Relaxed structures from a DFT study of these cases:
- MoO2Cl2 adsorbed on a full inhibitor layer of acetylacetone (enol) (bound by Hacac + OH* → C5H7O2* + H2O; 4.1 per nm²) on amorphous MoO3 with 4.1 OH per nm² (a model of molybdenum's native oxide)
- the reaction [C5H7O2]* + MoO2Cl2 → Cl* + [C5H7O2]MoO2Cl* at a full inhibitor layer of acetylacetone (enol) (bound by Hacac + OH* → C5H7O2* + H2O; 4.1 per nm²) on amorphous MoO3 with 4.1 OH per nm² (a model of molybdenum's native oxide)
- MoO2Cl2 adsorbed on a full inhibitor layer of acetylacetone (enol) (bound by Hacac + OH* → C5H7O2* + H2O; 4.1 per nm²), less one molecule per cell, on amorphous MoO3 with 4.1 OH per nm² (a model of molybdenum's native oxide)
- the reaction O-H* + MoO2Cl2 → O-MoO2Cl* + HCl at a full inhibitor layer of acetylacetone (enol) (bound by Hacac + OH* → C5H7O2* + H2O; 4.1 per nm²), less one molecule per cell, on amorphous MoO3 with 4.1 OH per nm² (a model of molybdenum's native oxide)
- the reaction [C5H7O2]* + MoO2Cl2 → Cl* + [C5H7O2]MoO2Cl* at a full inhibitor layer of acetylacetone (enol) (bound by Hacac + OH* → C5H7O2* + H2O; 4.1 per nm²), less one molecule per cell, on amorphous MoO3 with 4.1 OH per nm² (a model of molybdenum's native oxide)

They can include metastable forms and reference structures, such as a clean host or a free molecule. Learned potentials proposed many of the starting structures, and made any amorphous part.

A slab (C30Cl2H42Mo25O83), relaxed in r2SCAN+rVV10 with the first 43 atoms held:
182
Lattice="13 0 0 -6.5 11.2583 0 0 0 30" pbc="T T F"
O -2.151 4.494 6
O -0.95 9.185 7.229
O 8.567 1.091 7.396
Mo -2.117 4.834 7.626
O -1.539 6.527 7.747
O 6.435 5.624 7.984
O 9.152 5.327 8.115
O -0.499 4.087 8.322
O 10.257 3.019 8.43
O 5.813 8.746 8.506
O 2.169 2.164 8.592
O 3.189 4.625 8.637
Mo -1.074 8.255 8.609
O 0.763 7.199 8.722
Mo 8.963 1.84 8.828
O 2.924 8.847 8.979
O 7.749 3.328 9.081
Mo 7.602 5.463 9.164
O -2.623 8.65 9.317
O 4.824 2.537 9.488
Mo 2.947 3.269 9.6
O 0.022 9.267 9.84
O 9.829 0.616 9.915
O -0.38 1.605 9.937
O 7.693 7.056 9.885
Mo 1.635 8.255 9.87
Mo -0.291 3.282 9.985
O -5.095 9.765 10.029
O 7.378 1.193 10.089
Mo 6.277 8.704 10.109
O -2.503 11.09 10.23
Mo 6.331 2.698 10.397
O 1.331 3.843 10.587
O 6.424 4.612 10.554
O -1.199 6.78 10.633
O 5.244 7.024 10.683
O 5.21 9.742 10.908
Mo -3.538 9.984 10.949
O 9.081 5.018 10.977
O -1.529 3.874 11.064
O 2.178 7.141 11.236
O 3.85 4.557 11.278
O 2.118 9.838 11.312
O 3.028 2.093 11.442
Mo 9.007 0.253 11.64
O 9.16 2.429 11.619
Mo 4.906 5.77 11.915
O 5.952 2.444 12.047
O -2.683 8.622 12.038
Mo 9.704 4.02 12.233
Mo -1.524 7.197 12.261
O 7.395 8.321 12.372
O -4.123 10.91 12.351
O 10.282 0.195 12.723
O 7.511 0.563 12.845
O 0.712 2.038 12.805
O 0.091 7.717 12.79
O -2.149 5.671 12.911
O 6.151 5.221 13.035
Mo 2.634 1.657 13.057
O 3.893 6.677 13.119
Mo 1.997 7.101 13.214
O 4.434 0.818 13.539
O 11.183 3.028 13.512
O 8.601 4.188 13.576
Mo 6.169 1.191 13.94
O 1.461 5.654 13.904
O 3.054 2.989 13.998
Mo 7.416 8.168 14.1
Mo -0.432 2.274 14.247
O 2.12 8.311 14.396
O 6.409 2.851 14.604
O 7.861 6.505 14.624
O 5.839 8.427 14.619
O -1.854 7.59 14.736
O 1.431 0.777 14.764
Mo 7.031 4.715 14.965
O -4.426 9.367 15.036
O 0.267 3.418 15.243
O 6.428 0.232 15.303
O 11.715 1.028 15.412
O 5.609 5.286 15.702
O -1.991 5.164 15.934
H 2.534 5.752 16.027
Mo -4.46 10.937 16.047
O 3.635 0.18 16.188
O 8.014 4.341 16.297
Mo -1.73 6.793 16.26
O 0.241 6.548 16.398
H 3.346 7.277 16.464
O 6.532 10.234 16.519
O 3.816 10.127 16.557
C 2.568 6.568 16.745
H 5.938 1.908 16.819
C 1.237 7.245 16.829
Mo 5.084 11.163 16.881
O -3.542 7.214 16.962
O 1.189 1.238 17.222
H 5.208 3.501 17.165
O -1.239 8.699 17.231
H 7.118 8.184 17.4
C 1.108 8.507 17.386
H 6.897 6.435 17.482
C 5.627 2.591 17.602
H 2.013 9.046 17.616
C -0.118 9.178 17.556
H 2.819 6.15 17.726
O 10.547 1.443 17.8
H 0.973 3.667 17.838
H 0.757 11.104 17.88
C 7.348 7.294 17.987
O -4.252 10.216 17.975
H -1.024 11.055 17.958
C 8.818 7.088 18.074
H 4.806 8.366 18.116
H 4.834 2.116 18.189
C -0.106 10.526 18.205
C 1.698 1.715 18.295
O 7.851 2.244 18.329
O 9.969 4.009 18.402
C 6.76 2.934 18.491
O -1.418 6.346 18.451
C 1.182 3.048 18.713
O 5.462 10.882 18.857
Mo 9.683 2.465 18.963
H 6.916 7.392 18.982
H 3.484 9.038 19.047
C -3.775 10.884 18.962
C 2.612 1.007 19.081
C 4.518 8.692 19.117
H 0.239 2.889 19.249
C -3.591 6.752 19.275
H -0.031 10.406 19.292
H 1.882 3.54 19.388
C -2.243 6.368 19.397
C 6.618 3.87 19.5
H 5.678 4.404 19.559
H -2.393 9.418 19.606
C 5.38 9.816 19.602
H 4.561 7.84 19.795
H 2.979 1.476 19.983
C -3.153 10.068 20.044
O 9.18 0.686 20.118
Cl 1.525 6.762 20.136
H 8.778 6.701 20.151
O 11.088 2.567 20.37
H -3.918 9.415 20.471
O 8.629 3.364 20.627
C 7.525 3.989 20.558
H -0.975 5.178 20.625
C -1.751 5.931 20.75
C 6.002 9.701 20.825
H -2.728 10.696 20.825
O 0.529 0.564 21.1
O 3.463 4.442 21.239
H 2.428 9.573 21.16
C 9.493 0.356 21.297
H -1.318 6.787 21.278
H 5.86 8.757 21.337
H -2.563 5.525 21.354
H 6.666 5.757 21.415
C 6.805 10.684 21.504
C 11.199 2.094 21.573
C 7.151 4.835 21.739
H 0.13 2.924 21.842
Mo 2.586 5.753 21.828
C 2.306 10.406 21.855
H 1.235 10.61 21.923
C 10.43 1.06 22.071
H 8.03 5.06 22.34
C -0.786 2.786 22.413
H 6.431 4.294 22.359
H -1.169 3.774 22.686
H -5.222 9.233 22.809
H 2.689 10.128 22.834
C -5.635 10.243 22.849
O 1.454 5.162 22.92
Cl 3.995 7.168 22.891
H 10.627 0.724 23.079
H -4.873 10.947 23.177
H -0.56 2.225 23.317
H 6.557 10.229 23.588

A slab (C30Cl2H42Mo25O83), relaxed in r2SCAN+rVV10 with the first 43 atoms held:
182
Lattice="13 0 0 -6.5 11.2583 0 0 0 30" pbc="T T F"
O -2.151 4.494 6
O -0.95 9.185 7.229
O 8.567 1.091 7.396
Mo -2.117 4.834 7.626
O -1.539 6.527 7.747
O 6.435 5.624 7.984
O 9.152 5.327 8.115
O -0.499 4.087 8.322
O 10.257 3.019 8.43
O 5.813 8.746 8.506
O 2.169 2.164 8.592
O 3.189 4.625 8.637
Mo -1.074 8.255 8.609
O 0.763 7.199 8.722
Mo 8.963 1.84 8.828
O 2.924 8.847 8.979
O 7.749 3.328 9.081
Mo 7.602 5.463 9.164
O -2.623 8.65 9.317
O 4.824 2.537 9.488
Mo 2.947 3.269 9.6
O 0.022 9.267 9.84
O 9.829 0.616 9.915
O -0.38 1.605 9.937
O 7.693 7.056 9.885
Mo 1.635 8.255 9.87
Mo -0.291 3.282 9.985
O -5.095 9.765 10.029
O 7.378 1.193 10.089
Mo 6.277 8.704 10.109
O -2.503 11.09 10.23
Mo 6.331 2.698 10.397
O 1.331 3.843 10.587
O 6.424 4.612 10.554
O -1.199 6.78 10.633
O 5.244 7.024 10.683
O 5.21 9.742 10.908
Mo -3.538 9.984 10.949
O 9.081 5.018 10.977
O -1.529 3.874 11.064
O 2.178 7.141 11.236
O 3.85 4.557 11.278
O 2.118 9.838 11.312
O 3.035 2.103 11.448
Mo 9.007 0.252 11.644
O 9.157 2.427 11.626
Mo 4.909 5.768 11.913
O 5.954 2.444 12.047
O -2.682 8.625 12.023
Mo 9.702 4.02 12.235
Mo -1.525 7.194 12.263
O 7.393 8.327 12.379
O -4.127 10.909 12.358
O 10.287 0.194 12.723
O 0.707 2.041 12.787
O 0.094 7.697 12.799
O 7.513 0.562 12.854
O -2.142 5.662 12.901
Mo 2.619 1.638 13.048
O 6.152 5.218 13.037
O 3.904 6.685 13.113
Mo 2.006 7.1 13.22
O 4.438 0.804 13.525
O 11.18 3.016 13.503
O 8.602 4.193 13.579
Mo 6.162 1.191 13.941
O 1.498 5.651 13.924
O 3.04 2.938 14.035
Mo 7.404 8.17 14.107
Mo -0.436 2.259 14.236
O 2.135 8.316 14.394
O 6.388 2.859 14.602
O 7.849 6.508 14.627
O 5.825 8.426 14.618
O 1.35 0.758 14.748
O -1.914 7.622 14.658
Mo 7.015 4.716 14.963
O -4.451 9.371 15.066
O 0.261 3.408 15.228
O 6.414 0.248 15.317
O 11.68 1.035 15.414
O 5.603 5.296 15.71
O -1.953 5.191 15.857
Mo -4.523 10.951 16.049
O 3.558 0.239 16.187
H 2.522 5.839 16.165
Mo -1.725 6.826 16.182
O 8.006 4.335 16.29
O 0.238 6.686 16.292
O 6.477 10.224 16.539
H 3.3 7.39 16.557
O 3.759 10.201 16.641
H 5.926 1.966 16.83
C 2.524 6.682 16.852
O -3.533 7.181 16.941
C 1.187 7.35 16.869
Mo 5.065 11.208 16.904
O -1.327 8.766 17.145
O 1.078 1.257 17.196
H 5.179 3.549 17.192
H 7.157 8.185 17.472
C 1 8.568 17.489
C 5.629 2.649 17.618
H 6.967 6.436 17.589
C -0.233 9.237 17.566
H 0.807 3.691 17.72
O 10.579 1.534 17.821
H 1.876 9.087 17.848
H 2.749 6.322 17.862
H -1.184 11.097 17.95
H 0.597 11.175 17.932
O -4.309 10.275 17.996
C -4.102 7.128 18.093
C 7.422 7.31 18.067
C 1.592 1.779 18.245
H 4.865 2.161 18.233
H 4.883 8.413 18.16
C -0.267 10.582 18.226
O 7.852 2.292 18.343
O -1.339 6.38 18.334
O 9.944 4.093 18.403
C 6.781 3.015 18.474
C 1.072 3.126 18.615
O 5.47 10.952 18.891
Mo 9.689 2.546 18.97
H 3.521 9.072 19.033
C -3.863 10.975 18.973
C 2.51 1.101 19.05
H 7.024 7.424 19.075
C 4.558 8.746 19.147
H 0.165 2.986 19.214
H 1.796 3.674 19.218
C -2.077 6.523 19.338
C -3.432 6.897 19.281
H -0.226 10.455 19.314
C 6.669 4.007 19.438
H 5.762 4.595 19.444
C 5.387 9.892 19.64
H -2.491 9.535 19.7
H 4.588 7.904 19.837
H 2.865 1.592 19.943
O 9.193 0.75 20.113
C -3.26 10.2 20.095
H -4.001 6.934 20.2
O 11.08 2.657 20.391
C 7.562 4.123 20.507
O 2.111 6.444 20.491
H -4.035 9.563 20.529
O 8.625 3.437 20.626
H -1.117 5.175 20.653
C -1.443 6.217 20.665
H -0.55 6.835 20.78
C 5.987 9.795 20.879
H -2.856 10.856 20.864
H 2.44 9.633 21.112
O 0.506 0.664 21.165
C 9.502 0.416 21.29
H 6.581 5.851 21.337
H 5.844 8.853 21.395
H -2.117 6.377 21.507
C 11.174 2.183 21.595
C 6.772 10.784 21.567
Cl 3.395 3.754 21.75
C 7.226 5.031 21.654
C 2.333 10.447 21.832
H 0.092 3.022 21.896
H 1.262 10.646 21.93
Mo 2.523 5.814 21.987
C 10.415 1.137 22.08
H 8.141 5.421 22.097
H 6.698 4.459 22.423
C -0.836 2.895 22.452
H -1.23 3.886 22.696
H 2.736 10.144 22.796
O 1.11 5.744 22.888
H -5.28 9.34 22.9
C -5.693 10.351 22.925
Cl 4.003 7.185 22.994
H 10.607 0.799 23.089
H -4.935 11.055 23.262
H -0.631 2.349 23.37
H 6.486 10.343 23.651

A slab (C30Cl2H42Mo25O83), relaxed in r2SCAN+rVV10 with the first 43 atoms held:
182
Lattice="13 0 0 -6.5 11.2583 0 0 0 30" pbc="T T F"
O -2.151 4.494 6
O -0.95 9.185 7.229
O 8.567 1.091 7.396
Mo -2.117 4.834 7.626
O -1.539 6.527 7.747
O 6.435 5.624 7.984
O 9.152 5.327 8.115
O -0.499 4.087 8.322
O 10.257 3.019 8.43
O 5.813 8.746 8.506
O 2.169 2.164 8.592
O 3.189 4.625 8.637
Mo -1.074 8.255 8.609
O 0.763 7.199 8.722
Mo 8.963 1.84 8.828
O 2.924 8.847 8.979
O 7.749 3.328 9.081
Mo 7.602 5.463 9.164
O -2.623 8.65 9.317
O 4.824 2.537 9.488
Mo 2.947 3.269 9.6
O 0.022 9.267 9.84
O 9.829 0.616 9.915
O -0.38 1.605 9.937
O 7.693 7.056 9.885
Mo 1.635 8.255 9.87
Mo -0.291 3.282 9.985
O -5.095 9.765 10.029
O 7.378 1.193 10.089
Mo 6.277 8.704 10.109
O -2.503 11.09 10.23
Mo 6.331 2.698 10.397
O 1.331 3.843 10.587
O 6.424 4.612 10.554
O -1.199 6.78 10.633
O 5.244 7.024 10.683
O 5.21 9.742 10.908
Mo -3.538 9.984 10.949
O 9.081 5.018 10.977
O -1.529 3.874 11.064
O 2.178 7.141 11.236
O 3.85 4.557 11.278
O 2.118 9.838 11.312
O 3.029 2.095 11.44
Mo 9.006 0.253 11.64
O 9.159 2.429 11.626
Mo 4.907 5.769 11.914
O 5.953 2.444 12.047
O -2.683 8.624 12.035
Mo 9.704 4.021 12.236
Mo -1.523 7.198 12.261
O 7.394 8.315 12.372
O -4.126 10.911 12.351
O 10.283 0.197 12.723
O 7.51 0.562 12.846
O 0.711 2.046 12.801
O 0.093 7.717 12.792
O -2.146 5.674 12.91
O 6.151 5.22 13.038
Mo 2.631 1.654 13.053
O 3.895 6.679 13.117
Mo 1.998 7.101 13.216
O 4.435 0.813 13.531
O 11.182 3.029 13.513
O 8.603 4.193 13.58
Mo 6.166 1.19 13.938
O 1.468 5.652 13.904
O 3.055 2.978 14.003
Mo 7.412 8.168 14.101
Mo -0.429 2.28 14.247
O 2.127 8.307 14.4
O 6.4 2.853 14.603
O 7.85 6.506 14.634
O 5.836 8.437 14.616
O -1.866 7.598 14.725
O 1.414 0.775 14.752
Mo 7.022 4.714 14.968
O -4.425 9.369 15.031
O 0.272 3.43 15.235
O 6.424 0.239 15.307
O 11.718 1.049 15.433
O 5.599 5.282 15.705
O -1.991 5.181 15.946
H 2.532 5.768 16.035
Mo -4.468 10.94 16.035
O 3.622 0.198 16.174
O 8.003 4.334 16.301
Mo -1.727 6.814 16.255
O 0.239 6.574 16.383
H 3.345 7.283 16.503
O 6.531 10.236 16.52
O 3.817 10.193 16.649
H 5.999 1.955 16.844
C 2.561 6.573 16.767
C 1.233 7.256 16.847
Mo 5.117 11.205 16.918
O -3.542 7.237 16.963
O 1.164 1.245 17.204
H 5.25 3.531 17.226
O -1.237 8.725 17.207
H 7.112 8.202 17.406
C 1.104 8.507 17.421
H 6.909 6.452 17.5
C 5.686 2.619 17.642
C -0.116 9.191 17.56
H 2.803 6.139 17.743
H 2.01 9.03 17.687
O 10.611 1.507 17.848
H 0.913 3.671 17.784
H -1.006 11.085 17.912
H 0.778 11.106 17.913
C 7.354 7.319 17.999
O -4.252 10.241 17.97
C 8.826 7.125 18.08
H 4.905 2.12 18.226
H 4.8 8.449 18.213
C -0.108 10.543 18.202
C 1.687 1.742 18.26
O 7.899 2.251 18.386
O 9.969 4.059 18.442
O -1.409 6.384 18.448
C 6.821 2.96 18.529
C 1.164 3.078 18.665
C -3.768 10.924 18.943
O 5.558 10.952 18.886
C 2.617 1.05 19.04
Mo 9.736 2.512 19.016
H 6.924 7.42 18.995
H 0.248 2.917 19.244
C 4.54 8.802 19.213
H 3.517 9.182 19.155
H 1.878 3.602 19.3
C -3.572 6.813 19.283
H -0.088 10.429 19.292
C -2.224 6.432 19.401
C 6.685 3.915 19.527
H 5.763 4.478 19.557
H -2.383 9.469 19.601
C 5.443 9.909 19.661
H 2.99 1.528 19.933
H 4.569 7.967 19.91
C -3.138 10.128 20.034
O 9.26 0.69 20.153
Cl 1.655 6.795 20.237
H 8.802 6.78 20.164
O 11.132 2.617 20.418
H -3.901 9.484 20.478
C 7.576 4.015 20.599
H -0.968 5.243 20.637
O 8.667 3.366 20.682
C -1.714 6.027 20.758
H -2.706 10.768 20.801
C 6.067 9.806 20.885
O 0.628 0.659 21.131
H -1.236 6.885 21.241
H 1.8 9.918 21.159
C 9.594 0.35 21.318
H -2.52 5.672 21.399
H 5.896 8.878 21.42
C -6.11 10.784 21.547
C 11.244 2.14 21.623
H 6.444 5.587 21.554
C 7.216 4.854 21.788
H 0.165 2.981 21.905
Cl 3.296 3.863 21.861
C 2.498 10.348 21.874
C 10.504 1.085 22.107
Mo 2.712 6.032 22.051
H 3.294 9.631 22.09
H 8.105 5.354 22.173
O 4.1 6.955 22.296
C -0.758 2.856 22.469
H 6.841 4.201 22.582
H -1.154 3.846 22.717
H -5.082 9.359 22.83
H 1.983 10.557 22.815
C -5.544 10.347 22.89
H 10.709 0.739 23.111
H -4.817 11.078 23.238
H -0.545 2.312 23.386
O 1.73 6.242 23.396
H 6.645 10.272 23.622

A slab (C30H42Mo24O81), relaxed in r2SCAN+rVV10 with the first 43 atoms held:
177
Lattice="13 0 0 -6.5 11.2583 0 0 0 32.5" pbc="T T F"
O -2.151 4.494 6
O -0.95 9.185 7.229
O 8.567 1.091 7.396
Mo -2.117 4.834 7.626
O -1.539 6.527 7.747
O 6.435 5.624 7.984
O 9.152 5.327 8.115
O -0.499 4.087 8.322
O 10.257 3.019 8.43
O 5.813 8.746 8.506
O 2.169 2.164 8.592
O 3.189 4.625 8.637
Mo -1.074 8.255 8.609
O 0.763 7.199 8.722
Mo 8.963 1.84 8.828
O 2.924 8.847 8.979
O 7.749 3.328 9.081
Mo 7.602 5.463 9.164
O -2.623 8.65 9.317
O 4.824 2.537 9.488
Mo 2.947 3.269 9.6
O 0.022 9.267 9.84
O 9.829 0.616 9.915
O -0.38 1.605 9.937
O 7.693 7.056 9.885
Mo 1.635 8.255 9.87
Mo -0.291 3.282 9.985
O -5.095 9.765 10.029
O 7.378 1.193 10.089
Mo 6.277 8.704 10.109
O -2.503 11.09 10.23
Mo 6.331 2.698 10.397
O 1.331 3.843 10.587
O 6.424 4.612 10.554
O -1.199 6.78 10.633
O 5.244 7.024 10.683
O 5.21 9.742 10.908
Mo -3.538 9.984 10.949
O 9.081 5.018 10.977
O -1.529 3.874 11.064
O 2.178 7.141 11.236
O 3.85 4.557 11.278
O 2.118 9.838 11.312
O 3.032 2.099 11.445
Mo 9.003 0.254 11.64
O 9.155 2.428 11.622
Mo 4.909 5.768 11.913
O 5.954 2.445 12.047
O -2.682 8.624 12.025
Mo 9.702 4.019 12.234
Mo -1.525 7.195 12.263
O 7.398 8.328 12.374
O -4.125 10.91 12.356
O 10.281 0.198 12.721
O 0.709 2.04 12.796
O 0.093 7.7 12.799
O 7.51 0.563 12.852
O -2.142 5.663 12.903
O 6.153 5.218 13.035
Mo 2.626 1.645 13.051
O 3.902 6.684 13.115
Mo 2.005 7.101 13.22
O 4.438 0.809 13.531
O 11.179 3.014 13.507
O 8.603 4.189 13.58
Mo 6.165 1.194 13.942
O 1.493 5.657 13.929
O 3.048 2.958 14.02
Mo 7.417 8.173 14.103
Mo -0.434 2.263 14.242
O 2.136 8.321 14.39
O 6.393 2.861 14.604
O 7.856 6.508 14.619
O 5.84 8.432 14.619
O -1.916 7.624 14.664
O 1.385 0.768 14.758
Mo 7.02 4.719 14.963
O -4.432 9.375 15.051
O 0.259 3.412 15.236
O 6.421 0.251 15.317
O 11.699 1.025 15.418
O 5.604 5.301 15.702
O -1.978 5.2 15.879
Mo -4.489 10.949 16.049
H 2.505 5.854 16.146
O 3.595 0.226 16.189
Mo -1.753 6.837 16.195
O 8.004 4.341 16.296
O 0.211 6.675 16.323
O 6.513 10.226 16.53
H 3.286 7.399 16.556
O 3.794 10.153 16.594
C 2.506 6.693 16.839
H 5.952 2.004 16.85
O -3.564 7.202 16.931
C 1.169 7.363 16.852
Mo 5.08 11.175 16.893
O 1.139 1.251 17.215
H 5.218 3.586 17.24
O -1.345 8.764 17.165
H 7.112 8.189 17.429
C 0.994 8.602 17.433
H 6.911 6.44 17.535
C -0.244 9.254 17.547
C 5.657 2.674 17.651
H 1.876 9.139 17.747
O 10.578 1.479 17.817
H 1.031 3.718 17.757
H 2.723 6.318 17.846
H -1.18 11.126 17.903
C 7.365 7.309 18.022
O -4.277 10.246 17.987
H 0.603 11.179 17.956
C 8.84 7.119 18.07
H 4.802 8.36 18.166
C -0.281 10.596 18.21
C 1.659 1.752 18.273
H 4.886 2.18 18.253
O 7.876 2.284 18.366
O 9.991 4.052 18.4
O -1.385 6.389 18.371
C 6.811 3.012 18.515
C 1.162 3.105 18.65
O 5.466 10.887 18.88
Mo 9.721 2.51 18.974
H 6.955 7.417 19.026
H 3.452 9.093 18.998
C -3.826 10.925 18.976
C 2.564 1.051 19.074
H 0.179 2.989 19.118
C 4.469 8.72 19.141
C -2.161 6.485 19.349
C -3.518 6.852 19.261
H -0.289 10.461 19.298
H 1.826 3.59 19.365
C 6.709 3.984 19.501
H 5.8 4.57 19.531
C 5.337 9.835 19.634
H -2.48 9.453 19.682
H 4.447 7.887 19.842
H 2.922 1.526 19.976
O 9.221 0.731 20.14
C -3.236 10.125 20.088
H 8.891 6.862 20.167
O 11.138 2.61 20.369
H -4.021 9.496 20.514
O 8.694 3.414 20.642
C 7.62 4.091 20.554
H -0.541 5.976 20.65
C -1.619 6.121 20.704
C 5.931 9.718 20.875
H -2.819 10.764 20.864
H -2.09 5.188 21.024
O 0.531 0.546 21.15
H 2.394 9.642 21.147
C 9.547 0.399 21.312
H -1.861 6.889 21.443
H 5.75 8.784 21.394
H 6.56 5.728 21.474
C 11.257 2.137 21.57
C 6.764 10.674 21.553
C 7.308 4.977 21.723
H 0.176 3.002 21.804
C 2.365 10.45 21.88
H 1.311 10.691 22.046
C 10.49 1.108 22.079
H 8.222 5.457 22.074
C -0.719 2.834 22.4
H 6.925 4.363 22.543
H -1.12 3.807 22.701
H 2.811 10.121 22.816
H 7.672 9.19 22.871
C -5.693 10.218 22.901
H 10.702 0.769 23.083
H -4.897 10.889 23.219
H -0.462 2.259 23.286
H 6.503 10.251 23.644

A slab (C30Cl2H42Mo25O83), relaxed in r2SCAN+rVV10 with the first 43 atoms held:
182
Lattice="13 0 0 -6.5 11.2583 0 0 0 30" pbc="T T F"
O -2.151 4.494 6
O -0.95 9.185 7.229
O 8.567 1.091 7.396
Mo -2.117 4.834 7.626
O -1.539 6.527 7.747
O 6.435 5.624 7.984
O 9.152 5.327 8.115
O -0.499 4.087 8.322
O 10.257 3.019 8.43
O 5.813 8.746 8.506
O 2.169 2.164 8.592
O 3.189 4.625 8.637
Mo -1.074 8.255 8.609
O 0.763 7.199 8.722
Mo 8.963 1.84 8.828
O 2.924 8.847 8.979
O 7.749 3.328 9.081
Mo 7.602 5.463 9.164
O -2.623 8.65 9.317
O 4.824 2.537 9.488
Mo 2.947 3.269 9.6
O 0.022 9.267 9.84
O 9.829 0.616 9.915
O -0.38 1.605 9.937
O 7.693 7.056 9.885
Mo 1.635 8.255 9.87
Mo -0.291 3.282 9.985
O -5.095 9.765 10.029
O 7.378 1.193 10.089
Mo 6.277 8.704 10.109
O -2.503 11.09 10.23
Mo 6.331 2.698 10.397
O 1.331 3.843 10.587
O 6.424 4.612 10.554
O -1.199 6.78 10.633
O 5.244 7.024 10.683
O 5.21 9.742 10.908
Mo -3.538 9.984 10.949
O 9.081 5.018 10.977
O -1.529 3.874 11.064
O 2.178 7.141 11.236
O 3.85 4.557 11.278
O 2.118 9.838 11.312
O 2.991 2.071 11.445
Mo 9.02 0.249 11.635
O 9.17 2.434 11.612
Mo 4.902 5.771 11.925
O 5.953 2.441 12.046
O -2.67 8.657 12.091
Mo 9.694 4.016 12.239
Mo -1.526 7.234 12.234
O -4.139 10.905 12.32
O 7.381 8.25 12.445
O 10.289 0.206 12.726
O 7.524 0.573 12.817
O 0.053 7.758 12.867
O 0.718 2.021 12.954
O -2.228 5.815 13.001
Mo 2.69 1.68 13.103
O 6.109 5.219 13.087
O 3.884 6.705 13.11
Mo 2.025 7.245 13.234
O 4.437 0.803 13.547
O 8.558 4.174 13.546
O 11.148 3.185 13.552
Mo 6.187 1.162 13.93
O 3.106 3.078 13.941
O 1.491 5.924 14.145
Mo 7.408 8.083 14.173
O 2.238 8.582 14.248
Mo -0.446 2.454 14.3
O 6.378 2.807 14.611
O 7.876 6.425 14.731
O 5.843 8.361 14.723
O 1.829 0.669 14.757
Mo 7.051 4.649 15.017
O -4.373 9.211 15.075
O 0.32 3.607 15.238
O 6.49 0.175 15.259
O 11.902 1.182 15.482
O 5.674 5.187 15.85
H 2.89 5.423 16.109
H 3.563 7.079 16.127
Mo -4.25 10.811 16.072
O -1.444 7.502 16.219
O -2.602 11.075 16.246
O 8.087 4.131 16.257
O 6.661 10.322 16.467
O 3.938 10.283 16.567
C 2.967 6.349 16.675
H 2.135 8.948 16.739
O -1.795 4.907 16.822
H 6.362 1.791 16.865
C 1.625 6.883 17.017
Mo 5.248 11.243 16.953
O 1.59 1.217 17.176
O 0.693 6.031 17.176
C 1.434 8.273 17.209
H 5.505 3.243 17.453
Mo -1.303 6.376 17.47
H 3.486 6.145 17.619
C 5.935 2.278 17.735
H 7.989 5.618 17.722
H 7.736 7.363 17.739
H 1.071 10.81 17.726
H -0.67 10.509 17.759
O 10.848 1.544 17.928
H 2.435 3.7 17.856
H 5.216 8.267 17.855
C 0.479 8.791 18.037
O -4.178 10.101 18.014
H 5.123 1.656 18.124
C 0.288 10.244 18.222
C 2.134 1.656 18.254
H 0.813 3.309 18.348
C 7.85 6.482 18.378
O 8.101 1.875 18.58
C 1.859 3.083 18.553
O -2.848 6.925 18.558
O -0.339 7.995 18.742
H 3.785 8.842 18.696
C 6.967 2.477 18.779
C 4.82 8.518 18.843
O 5.637 10.776 18.845
O 9.795 3.911 18.914
H 6.957 6.346 18.983
C -3.624 10.726 18.993
C 2.909 0.857 19.088
C 9.071 6.651 19.202
Mo 9.896 2.277 19.263
H 0.242 10.499 19.284
H 4.814 7.628 19.468
C 5.617 9.617 19.466
H 2.104 3.358 19.576
H -2.206 9.315 19.635
Cl -0.518 5.229 19.754
C 6.7 3.198 19.931
H 3.313 1.291 19.991
H 5.715 3.633 20.03
C -3.043 9.877 20.055
O 1.832 7.279 20.217
O 9.676 0.365 20.257
H -3.782 9.137 20.363
O 11.317 2.418 20.579
C 9.024 6.537 20.586
C 6.253 9.414 20.663
Mo 0.238 7.477 20.755
H -2.703 10.453 20.912
O 8.738 2.739 21.022
C 7.558 3.198 21.041
H 8.083 6.215 21.011
O 0.811 0.242 21.074
O -1.85 7.368 21.149
H 6.136 8.425 21.093
H 2.979 9.237 21.117
O 0.16 9.106 21.212
C 10.05 0.01 21.414
C -5.942 10.349 21.416
C -2.915 6.783 21.477
C 11.557 1.91 21.754
C 3.049 9.963 21.926
H 0.548 2.536 21.973
C 10.902 0.796 22.222
H 6.245 4.405 22.251
H 2.03 10.106 22.3
C 7.057 3.688 22.365
C -0.393 2.628 22.518
H -0.632 3.693 22.569
H -4.871 8.869 22.579
H 3.669 9.575 22.732
C -5.403 9.812 22.731
Cl 0.556 6.401 22.807
H 6.673 2.834 22.929
H 7.876 4.12 22.937
C -3.058 6.365 22.911
H -2.658 5.35 23.005
H 11.168 0.424 23.201
H 8.899 6.349 23.227
H -4.736 10.542 23.183
H 6.769 9.603 23.415
H -0.269 2.214 23.516
H -2.467 7.011 23.557
